Relaxed structures: Fm-3m Ar(110) on F-43m ZnS(110)

1 cell of Ar(110) on 1 of ZnS(110), with [1-10] along [1-10]; the film is strained by +3.8% and +3.8% in the plane and −2.3% along its normal. The learned potential PET-MAD placed the film on the substrate, for up to three pairs of terminations. DFT then relaxed up to 6 Å on each side of the interface, with the rest of the substrate held and the rest of the film rigid, and the same atoms of each slab alone.

The interface (Ar10S10Zn10), relaxed in r2SCAN+rVV10:
30
Lattice="3.7975 0 0 0 5.3705 0 0 0 50.4" pbc="T T F"
S 3.796 4.121 7.122
Zn 1.896 3.067 7.687
Zn 0.002 5.366 9.062
S 1.9 1.343 9.163
S 0.001 4.047 11.02
Zn 1.9 2.696 11.07
Zn 0 0 12.941
S 1.899 1.343 12.941
Zn 1.899 2.685 14.839
S 0 4.028 14.839
Zn 0 0 16.738
S 1.899 1.343 16.738
Zn 1.899 2.685 18.637
S 0 4.028 18.637
Zn 3.794 0.009 20.519
S 1.895 1.36 20.56
S 3.791 4.019 22.425
Zn 1.892 2.669 22.533
Zn 3.789 0.345 23.94
S 1.89 1.423 24.48
Ar 3.777 3.985 26.639
Ar 1.985 1.239 28.457
Ar 0.486 3.898 30.384
Ar 2.539 1.202 32.206
Ar 0.641 3.887 33.995
Ar 2.539 1.202 35.783
Ar 0.641 3.887 37.572
Ar 2.522 1.201 39.454
Ar 0.618 3.864 41.317
Ar 2.527 1.191 43.17

The strained slab of Fm-3m Ar(110) alone (Ar10), relaxed in r2SCAN+rVV10:
10
Lattice="3.7975 0 0 0 5.3705 0 0 0 30.24" pbc="T T F"
Ar 0.619 3.886 6.864
Ar 2.521 1.195 8.683
Ar 0.627 3.886 10.557
Ar 2.584 1.197 12.413
Ar 0.685 3.882 14.201
Ar 2.584 1.197 15.99
Ar 0.685 3.882 17.779
Ar 2.567 1.196 19.661
Ar 0.662 3.859 21.524
Ar 2.571 1.186 23.376
